Relaxed structures: P42/mnm CrO2(101) on Fm-3m Au(111)

2 cells of CrO2(101) on 6 of Au(111), with [10-1] along [1-21]; the film is strained by −1.0% and −4.7% in the plane and +3.1% along its normal. The learned potential PET-MAD placed the film on the substrate, for up to three pairs of terminations. DFT then relaxed up to 6 Å on each side of the interface, with the rest of the substrate held and the rest of the film rigid, and the same atoms of each slab alone.

The interface (30 Au, 20 Cr and 40 O atoms), relaxed in r2SCAN+rVV10:
90
Lattice="0 5.0357 0 -8.722 0 0 0 0 38.4" pbc="T T F"
Au -8.721 1.676 7.591
Au -5.813 1.676 7.591
Au -2.906 1.676 7.591
Au -7.267 4.194 7.591
Au -4.359 4.194 7.591
Au -1.452 4.194 7.591
Au -7.268 2.514 10.019
Au -4.361 2.514 10.019
Au -1.453 2.514 10.019
Au -5.814 5.032 10.019
Au -2.907 5.032 10.019
Au 0 5.032 10.019
Au -7.268 0.839 12.39
Au -4.361 0.839 12.39
Au -1.454 0.839 12.39
Au -5.815 3.357 12.39
Au -2.907 3.357 12.39
Au 0 3.357 12.39
Au -8.715 1.686 14.711
Au -2.912 1.713 14.738
Au -7.26 4.231 14.736
Au -1.457 4.202 14.71
Au -5.795 1.72 14.771
Au -4.376 4.238 14.773
Au -2.88 0.014 17.019
Au -7.288 2.534 17.018
Au -5.758 0.032 17.141
Au -0.046 0.011 17.069
Au -4.41 2.549 17.144
Au -1.397 2.527 17.071
O -3.185 2.526 19.15
O -6.941 0.009 19.154
O -2.626 0.005 19.189
O -7.505 2.524 19.19
Cr -8.259 1.034 19.96
Cr -3.898 1.054 19.983
Cr -6.23 3.572 19.983
Cr -1.87 3.552 19.96
O -5.333 2.027 20.625
O -0.98 2.012 20.605
O -4.794 4.543 20.625
O -0.427 4.53 20.605
O -7.52 0.955 21.636
O -3.155 0.953 21.646
O -6.973 3.47 21.645
O -2.609 3.471 21.636
Cr -6.133 1.955 22.38
Cr -1.768 1.958 22.375
Cr -8.36 4.476 22.375
Cr -3.995 4.473 22.38
O -5.334 0.44 23.12
O -0.973 0.441 23.115
O -4.793 2.957 23.119
O -0.433 2.959 23.114
O -6.986 1.885 24.09
O -2.621 1.888 24.09
O -7.509 4.407 24.09
O -3.143 4.404 24.09
Cr -6.154 0.379 24.842
Cr -1.793 0.379 24.842
Cr -8.335 2.897 24.842
Cr -3.974 2.897 24.842
O -4.835 1.439 25.601
O -0.474 1.439 25.601
O -5.294 3.957 25.601
O -0.933 3.957 25.601
O -7.015 0.304 26.59
O -2.654 0.304 26.59
O -7.474 2.822 26.59
O -3.113 2.822 26.59
Cr -8.335 1.365 27.349
Cr -3.974 1.365 27.349
Cr -6.154 3.882 27.349
Cr -1.793 3.882 27.349
O -5.294 2.425 28.108
O -0.933 2.425 28.108
O -4.835 4.943 28.108
O -0.474 4.943 28.108
O -7.474 1.29 29.097
O -3.113 1.29 29.097
O -7.015 3.808 29.097
O -2.654 3.808 29.097
Cr -6.154 2.35 29.856
Cr -1.793 2.35 29.856
Cr -8.335 4.868 29.856
Cr -3.974 4.868 29.856
O -5.294 0.892 30.614
O -0.933 0.892 30.614
O -4.835 3.41 30.614
O -0.474 3.41 30.614

The strained slab of P42/mnm CrO2(101) alone (20 Cr and 40 O atoms), relaxed in r2SCAN+rVV10:
60
Lattice="0 5.0357 0 -8.722 0 0 0 0 25.6" pbc="T T F"
O -7 0.014 7.17
O -2.639 0.014 7.17
O -7.482 2.527 7.168
O -3.121 2.527 7.168
Cr -8.186 1.078 7.945
Cr -3.825 1.078 7.945
Cr -6.3 3.596 7.945
Cr -1.939 3.596 7.945
O -5.312 2.053 8.578
O -0.951 2.053 8.578
O -4.817 4.572 8.579
O -0.456 4.572 8.579
O -7.504 0.972 9.61
O -3.143 0.972 9.61
O -6.979 3.491 9.611
O -2.618 3.491 9.611
Cr -6.113 1.983 10.332
Cr -1.752 1.983 10.332
Cr -8.372 4.501 10.332
Cr -4.011 4.501 10.332
O -5.329 0.471 11.083
O -0.968 0.471 11.083
O -4.795 2.99 11.083
O -0.434 2.99 11.083
O -6.981 1.918 12.049
O -2.62 1.917 12.049
O -7.505 4.436 12.049
O -3.144 4.436 12.049
Cr -6.153 0.408 12.8
Cr -1.792 0.408 12.8
Cr -8.333 2.926 12.8
Cr -3.972 2.926 12.8
O -4.833 1.468 13.559
O -0.472 1.468 13.559
O -5.292 3.986 13.559
O -0.931 3.986 13.559
O -7.013 0.334 14.548
O -2.652 0.334 14.548
O -7.472 2.851 14.548
O -3.111 2.851 14.548
Cr -8.333 1.394 15.307
Cr -3.972 1.394 15.307
Cr -6.153 3.912 15.307
Cr -1.792 3.912 15.307
O -5.292 2.454 16.066
O -0.931 2.454 16.066
O -4.833 4.972 16.066
O -0.472 4.972 16.066
O -7.472 1.319 17.055
O -3.111 1.319 17.055
O -7.013 3.837 17.055
O -2.652 3.837 17.055
Cr -6.153 2.379 17.814
Cr -1.792 2.379 17.814
Cr -8.333 4.897 17.814
Cr -3.972 4.897 17.814
O -5.292 0.922 18.572
O -0.931 0.922 18.572
O -4.833 3.439 18.572
O -0.472 3.439 18.572
